Relaxed structures from a DFT study of a free-standing (001) film of 6 cation layers cut from polar orthorhombic (Pca21) Hf0.5Zr0.5O2; polar axis c, Hf and Zr in alternate planes, at -3% biaxial strain, bare, faces named by its polarization as cut

They can include metastable forms, forms that only their symmetry keeps from distorting, and reference structures, such as a clean host or a free molecule. Many lattices were held, and may come from another functional. Learned potentials proposed many of the starting structures, and made any amorphous part.

A bulk crystal (Hf0.5Zr0.5O2), relaxed in r2SCAN+rVV10 with the lattice of the film's plane held:
{"group": "P2_1", "cell": {"a": 4.887, "b": 5.169, "c": 5.091, "beta": 90.02}, "sites": [["Hf", "2a", 0.2715, 0.7564, 0.9665], ["O", "2a", 0.0761, 0.3898, 0.8747], ["O", "2a", 0.0817, 0.8839, 0.6259], ["O", "2a", 0.4522, 0.5072, 0.2394], ["O", "2a", 0.453, 0.007, 0.2568], ["Zr", "2a", 0.2692, 0.2576, 0.5333]]}

A film (6 Hf, 24 O and 6 Zr atoms), relaxed in r2SCAN+rVV10:
36
Lattice="4.887 0 0 -0.0016 5.0914 0 0 0 29" pbc="T T F"
O 2.419 1.242 7.01
O 0.006 3.854 7.008
Zr 3.658 2.548 7.911
Hf 1.214 0.001 8.059
O 4.87 1.347 8.98
O 2.438 3.742 8.979
O 2.384 1.167 9.596
O 0.036 3.92 9.593
Hf 3.657 0 10.619
Zr 1.213 2.546 10.626
O 2.392 3.986 11.748
O 0.031 1.107 11.751
O 2.422 1.46 12.072
O 0.001 3.633 12.069
Hf 1.214 0 13.162
Zr 3.658 2.545 13.259
O 2.435 1.009 14.5
O 4.878 1.456 14.501
O 2.434 3.634 14.498
O 4.877 4.081 14.498
Zr 1.215 2.545 15.741
Hf 3.656 5.09 15.837
O 2.445 1.456 16.93
O 4.866 3.631 16.927
O 2.475 3.983 17.249
O 4.837 1.105 17.252
Zr 3.657 2.544 18.373
Hf 1.214 5.091 18.38
O 2.484 1.168 19.407
O 4.83 3.921 19.403
O 0 1.345 20.02
O 2.429 3.741 20.018
Hf 3.66 5.086 20.941
Zr 1.219 2.539 21.09
O 2.455 1.234 21.992
O 4.866 3.846 21.989

A film (6 Hf, 24 O and 6 Zr atoms), relaxed in r2SCAN+rVV10:
36
Lattice="4.887 0 0 -0.0016 5.0914 0 0 0 29.1" pbc="T T F"
O 2.485 1.247 6.979
O 0.088 3.843 6.978
Zr 3.731 2.545 7.877
Hf 1.286 5.09 8
O 0.045 1.307 8.896
O 2.525 3.778 8.897
O 2.466 1.201 9.616
O 0.102 3.883 9.615
Zr 1.285 2.542 10.58
Hf 3.727 5.087 10.624
O 0.056 1.283 11.614
O 2.508 3.804 11.615
O 2.508 1.248 12.217
O 0.054 3.84 12.217
Hf 1.279 0.002 13.243
Zr 3.722 2.547 13.231
O 0.052 1.261 14.262
O 2.493 3.822 14.262
O 2.494 1.26 14.838
O 0.048 3.821 14.838
Zr 1.267 2.536 15.868
Hf 3.71 5.081 15.857
O 0.043 1.247 16.883
O 2.477 3.839 16.883
O 2.475 1.283 17.485
O 0.041 3.804 17.486
Hf 1.257 0.002 18.476
Zr 3.699 2.546 18.519
O 4.869 1.194 19.485
O 2.506 3.876 19.484
O 2.444 1.296 20.202
O 0.039 3.768 20.205
Hf 3.683 5.077 21.1
Zr 1.24 2.53 21.223
O 4.882 1.233 22.122
O 2.486 3.829 22.121
